Relaxed structures from a DFT study of a neutral Ga atom on Ge's site in clean Ge(001)-2×1

They can include metastable forms and reference structures, such as a clean host or a free molecule. Learned potentials proposed many of the starting structures, and made any amorphous part.

A slab (GaGe111H16), relaxed in r2SCAN+rVV10 with the first 32 atoms held:
128
Lattice="11.3144 0 0 0 11.3144 0 0 0 32.5" pbc="T T F"
H 3.415 0.586 6
H 9.072 0.586 6
H 5.071 2.242 6
H 10.728 2.242 6
H 0.586 3.415 6
H 6.244 3.415 6
H 2.242 5.071 6
H 7.899 5.071 6
H 3.415 6.244 6
H 9.072 6.244 6
H 5.071 7.899 6
H 10.728 7.899 6
H 0.586 9.072 6
H 6.244 9.072 6
H 2.242 10.728 6
H 7.899 10.728 6
Ge 4.243 1.414 7
Ge 9.9 1.414 7
Ge 1.414 4.243 7
Ge 7.072 4.243 7
Ge 4.243 7.072 7
Ge 9.9 7.072 7
Ge 1.414 9.9 7
Ge 7.072 9.9 7
Ge 0 0 8.414
Ge 5.657 0 8.414
Ge 2.829 2.829 8.414
Ge 8.486 2.829 8.414
Ge 0 5.657 8.414
Ge 5.657 5.657 8.414
Ge 2.829 8.486 8.414
Ge 8.486 8.486 8.414
Ge 1.414 1.414 9.817
Ge 7.071 1.414 9.824
Ge 4.243 4.243 9.824
Ge 9.899 4.243 9.817
Ge 1.414 7.071 9.825
Ge 7.072 7.072 9.816
Ge 4.243 9.9 9.817
Ge 9.9 9.9 9.825
Ge 2.828 0 11.228
Ge 8.486 0 11.242
Ge 0 2.828 11.228
Ge 5.657 2.828 11.242
Ge 2.829 5.657 11.242
Ge 8.485 5.659 11.227
Ge 0 8.486 11.242
Ge 5.658 8.485 11.228
Ge 4.237 1.408 12.646
Ge 9.905 1.421 12.646
Ge 1.407 4.237 12.646
Ge 7.075 4.251 12.645
Ge 4.251 7.076 12.645
Ge 9.894 7.067 12.646
Ge 1.42 9.906 12.646
Ge 7.066 9.894 12.646
Ge 0.005 0.005 14.065
Ge 2.818 2.818 14.064
Ge 8.496 2.844 14.062
Ge 5.662 5.663 14.069
Ge 11.306 5.652 14.065
Ge 2.843 8.496 14.063
Ge 8.475 8.475 14.066
Ge 5.651 11.307 14.065
Ge 7.072 1.423 15.444
Ge 1.42 7.075 15.445
Ge 1.411 1.411 15.499
Ge 4.236 4.238 15.454
Ge 9.897 4.251 15.502
Ge 7.069 7.069 15.503
Ge 4.25 9.898 15.502
Ge 9.896 9.898 15.452
Ge 8.477 0.005 16.855
Ge 5.659 2.83 16.865
Ge 11.312 2.831 16.93
Ge 2.827 5.66 16.863
Ge 8.483 5.66 16.945
Ge 0.003 8.48 16.857
Ge 5.66 8.483 16.945
Ge 2.831 11.313 16.93
Ge 4.268 1.436 18.308
Ge 9.869 1.392 18.298
Ge 7.024 4.232 18.318
Ge 1.434 4.27 18.307
Ge 4.23 7.025 18.316
Ge 9.919 7.115 18.31
Ge 1.392 9.871 18.301
Ge 7.113 9.921 18.309
Ge 5.673 0.005 19.734
Ge 8.419 2.775 19.724
Ge 2.882 2.884 19.733
Ge 0.004 5.675 19.733
Ge 2.775 8.418 19.725
Ge 11.296 11.299 19.718
Ge 5.66 5.664 19.783
Ge 8.534 8.536 19.753
Ge 1.424 1.438 21.009
Ge 9.857 4.221 21.035
Ge 4.212 9.866 21.036
Ga 7.111 7.124 21.059
Ge 7.045 1.389 21.241
Ge 4.266 4.263 21.234
Ge 1.391 7.042 21.242
Ge 9.929 9.925 21.22
Ge 2.812 0.009 22.411
Ge 11.311 2.825 22.416
Ge 8.485 5.655 22.46
Ge 5.645 8.5 22.466
Ge 8.499 0 22.694
Ge 5.66 2.83 22.706
Ge 2.833 5.656 22.707
Ge 0.001 8.492 22.694
Ge 4.1 1.407 23.991
Ge 9.864 1.578 24.022
Ge 1.427 4.086 24.001
Ge 9.764 7.106 24.041
Ge 7.13 9.754 24.049
Ge 1.579 9.86 24.018
Ge 7.237 4.188 24.054
Ge 4.195 7.23 24.054
Ge 0.703 0.696 24.774
Ge 10.607 4.973 24.839
Ge 6.349 6.341 24.804
Ge 4.993 10.588 24.833
Ge 2.393 2.372 25.602
Ge 8.043 8.025 25.641
Ge 8.926 3.241 25.689
Ge 3.247 8.922 25.684

A slab (GaGe111H16), relaxed in r2SCAN+rVV10 with the first 32 atoms held:
128
Lattice="11.3144 0 0 0 11.3144 0 0 0 32.5" pbc="T T F"
H 3.415 0.586 6
H 9.072 0.586 6
H 5.071 2.242 6
H 10.728 2.242 6
H 0.586 3.415 6
H 6.244 3.415 6
H 2.242 5.071 6
H 7.899 5.071 6
H 3.415 6.244 6
H 9.072 6.244 6
H 5.071 7.899 6
H 10.728 7.899 6
H 0.586 9.072 6
H 6.244 9.072 6
H 2.242 10.728 6
H 7.899 10.728 6
Ge 4.243 1.414 7
Ge 9.9 1.414 7
Ge 1.414 4.243 7
Ge 7.072 4.243 7
Ge 4.243 7.072 7
Ge 9.9 7.072 7
Ge 1.414 9.9 7
Ge 7.072 9.9 7
Ge 0 0 8.414
Ge 5.657 0 8.414
Ge 2.829 2.829 8.414
Ge 8.486 2.829 8.414
Ge 0 5.657 8.414
Ge 5.657 5.657 8.414
Ge 2.829 8.486 8.414
Ge 8.486 8.486 8.414
Ge 1.413 1.415 9.818
Ge 7.07 1.416 9.824
Ge 4.245 4.242 9.823
Ge 9.898 4.244 9.817
Ge 1.415 7.072 9.824
Ge 7.072 7.07 9.817
Ge 4.243 9.899 9.817
Ge 9.9 9.901 9.824
Ge 2.828 0 11.23
Ge 8.486 0.004 11.241
Ge 5.657 2.829 11.246
Ge 11.31 2.829 11.229
Ge 2.832 5.657 11.241
Ge 8.485 5.657 11.233
Ge 0 8.486 11.243
Ge 5.657 8.483 11.229
Ge 4.236 1.407 12.648
Ge 1.409 4.238 12.637
Ge 9.897 7.067 12.648
Ge 1.419 9.906 12.647
Ge 7.066 9.896 12.637
Ge 9.901 1.423 12.651
Ge 7.076 4.249 12.652
Ge 4.252 7.073 12.65
Ge 0.004 0.007 14.069
Ge 2.812 2.821 14.06
Ge 8.494 2.841 14.079
Ge 0 5.649 14.063
Ge 5.664 5.661 14.08
Ge 2.84 8.495 14.067
Ge 8.472 8.481 14.061
Ge 5.655 11.304 14.062
Ge 1.41 1.413 15.5
Ge 7.053 1.422 15.454
Ge 4.241 4.219 15.452
Ge 9.899 4.266 15.501
Ge 1.42 7.074 15.453
Ge 7.091 7.065 15.5
Ge 4.249 9.9 15.499
Ge 9.894 9.898 15.453
Ge 8.482 0.009 16.862
Ge 5.672 2.848 16.883
Ge 11.306 2.832 16.931
Ge 2.837 5.655 16.862
Ge 0.004 8.491 16.87
Ge 5.661 8.476 16.93
Ge 2.829 11.313 16.935
Ge 8.473 5.644 16.953
Ge 4.271 1.442 18.287
Ge 9.87 1.395 18.315
Ga 7.05 4.222 18.308
Ge 1.438 4.269 18.303
Ge 4.228 7.038 18.316
Ge 9.922 7.093 18.289
Ge 1.393 9.879 18.306
Ge 7.095 9.926 18.302
Ge 5.676 0.024 19.726
Ge 8.409 2.774 19.724
Ge 2.894 2.892 19.724
Ge 5.651 5.628 19.732
Ge 0.008 5.67 19.73
Ge 2.771 8.422 19.728
Ge 8.542 8.54 19.725
Ge 11.297 11.299 19.732
Ge 1.437 1.453 21.023
Ge 9.868 4.197 21.025
Ge 7.074 7.112 21.028
Ge 4.219 9.877 21.021
Ge 7.068 1.384 21.244
Ge 4.265 4.281 21.245
Ge 1.39 7.039 21.243
Ge 9.922 9.919 21.242
Ge 2.827 0.007 22.413
Ge 0.011 2.841 22.449
Ge 8.481 5.665 22.411
Ge 5.655 8.508 22.451
Ge 5.658 2.822 22.692
Ge 2.826 5.652 22.717
Ge 0.003 8.482 22.702
Ge 8.488 11.304 22.717
Ge 4.106 1.419 24.011
Ge 9.867 1.569 24.034
Ge 7.221 4.217 24.009
Ge 9.757 7.075 24.015
Ge 4.208 7.231 24.033
Ge 1.573 9.878 24.012
Ge 1.468 4.082 24.062
Ge 7.129 9.737 24.064
Ge 0.7 0.705 24.814
Ge 10.63 4.94 24.827
Ge 6.354 6.354 24.811
Ge 4.982 10.598 24.822
Ge 8.912 3.272 25.636
Ge 8.066 8.012 25.648
Ge 3.262 8.934 25.646
Ge 2.419 2.363 25.65

A slab (GaGe111H16), relaxed in r2SCAN+rVV10 with the first 32 atoms held:
128
Lattice="11.3144 0 0 0 11.3144 0 0 0 32.5" pbc="T T F"
H 3.415 0.586 6
H 9.072 0.586 6
H 5.071 2.242 6
H 10.728 2.242 6
H 0.586 3.415 6
H 6.244 3.415 6
H 2.242 5.071 6
H 7.899 5.071 6
H 3.415 6.244 6
H 9.072 6.244 6
H 5.071 7.899 6
H 10.728 7.899 6
H 0.586 9.072 6
H 6.244 9.072 6
H 2.242 10.728 6
H 7.899 10.728 6
Ge 4.243 1.414 7
Ge 9.9 1.414 7
Ge 1.414 4.243 7
Ge 7.072 4.243 7
Ge 4.243 7.072 7
Ge 9.9 7.072 7
Ge 1.414 9.9 7
Ge 7.072 9.9 7
Ge 0 0 8.414
Ge 5.657 0 8.414
Ge 2.829 2.829 8.414
Ge 8.486 2.829 8.414
Ge 0 5.657 8.414
Ge 5.657 5.657 8.414
Ge 2.829 8.486 8.414
Ge 8.486 8.486 8.414
Ge 1.414 1.415 9.818
Ge 7.069 1.411 9.82
Ge 4.242 4.242 9.827
Ge 9.903 4.245 9.813
Ge 1.41 7.07 9.82
Ge 7.072 7.072 9.821
Ge 4.244 9.904 9.813
Ge 9.9 9.9 9.824
Ge 2.831 0.001 11.236
Ge 0.001 2.831 11.235
Ge 5.674 2.832 11.246
Ge 8.482 5.641 11.233
Ge 2.832 5.673 11.246
Ge 5.64 8.483 11.233
Ge 11.312 8.483 11.248
Ge 8.483 11.313 11.248
Ge 4.238 1.419 12.646
Ge 9.906 1.418 12.648
Ge 1.418 4.24 12.646
Ge 9.884 7.066 12.647
Ge 1.417 9.907 12.648
Ge 7.064 9.886 12.647
Ge 7.058 4.267 12.653
Ge 4.266 7.059 12.653
Ge 0.003 0.005 14.074
Ge 2.82 2.821 14.086
Ge 8.488 2.847 14.052
Ga 5.662 5.663 14.078
Ge 11.309 5.652 14.066
Ge 2.846 8.488 14.053
Ge 8.47 8.471 14.086
Ge 5.651 11.31 14.066
Ge 7.07 1.428 15.449
Ge 4.249 4.253 15.434
Ge 1.425 7.072 15.449
Ge 9.895 9.899 15.449
Ge 1.408 1.41 15.496
Ge 9.894 4.249 15.495
Ge 7.053 7.054 15.484
Ge 4.248 9.894 15.495
Ge 8.48 0.004 16.863
Ge 5.635 2.831 16.861
Ge 11.311 2.832 16.93
Ge 2.826 5.636 16.864
Ge 8.485 5.677 16.93
Ge 0 8.483 16.861
Ge 5.677 8.485 16.93
Ge 2.832 11.312 16.928
Ge 4.272 1.431 18.311
Ge 9.873 1.393 18.303
Ge 7.046 4.221 18.292
Ge 1.429 4.271 18.316
Ge 4.219 7.046 18.291
Ge 9.932 7.091 18.312
Ge 1.391 9.875 18.302
Ge 7.09 9.932 18.314
Ge 5.674 0.021 19.744
Ge 8.421 2.774 19.725
Ge 2.887 2.884 19.726
Ge 5.637 5.639 19.722
Ge 0.015 5.676 19.745
Ge 2.772 8.422 19.722
Ge 8.547 8.546 19.725
Ge 11.295 11.298 19.727
Ge 1.434 1.444 21.029
Ge 9.86 4.223 21.035
Ge 7.09 7.102 21.022
Ge 4.209 9.874 21.029
Ge 4.269 4.264 21.244
Ge 9.925 9.922 21.247
Ge 7.051 1.395 21.253
Ge 1.398 7.047 21.251
Ge 2.821 0.001 22.428
Ge 11.304 2.832 22.428
Ge 8.471 5.666 22.433
Ge 5.649 8.487 22.424
Ge 5.659 2.829 22.71
Ge 2.834 5.653 22.706
Ge 0.003 8.484 22.706
Ge 8.488 11.312 22.707
Ge 4.092 1.434 24.026
Ge 9.886 1.555 24.031
Ge 1.447 4.085 24.028
Ge 7.232 4.204 24.044
Ge 9.749 7.094 24.027
Ge 4.23 7.214 24.027
Ge 7.103 9.738 24.024
Ge 1.576 9.863 24.033
Ge 0.71 0.686 24.822
Ge 10.623 4.955 24.813
Ge 6.369 6.346 24.822
Ge 4.967 10.61 24.814
Ge 2.394 2.384 25.64
Ge 8.944 3.262 25.645
Ge 8.052 8.046 25.641
Ge 3.281 8.916 25.637
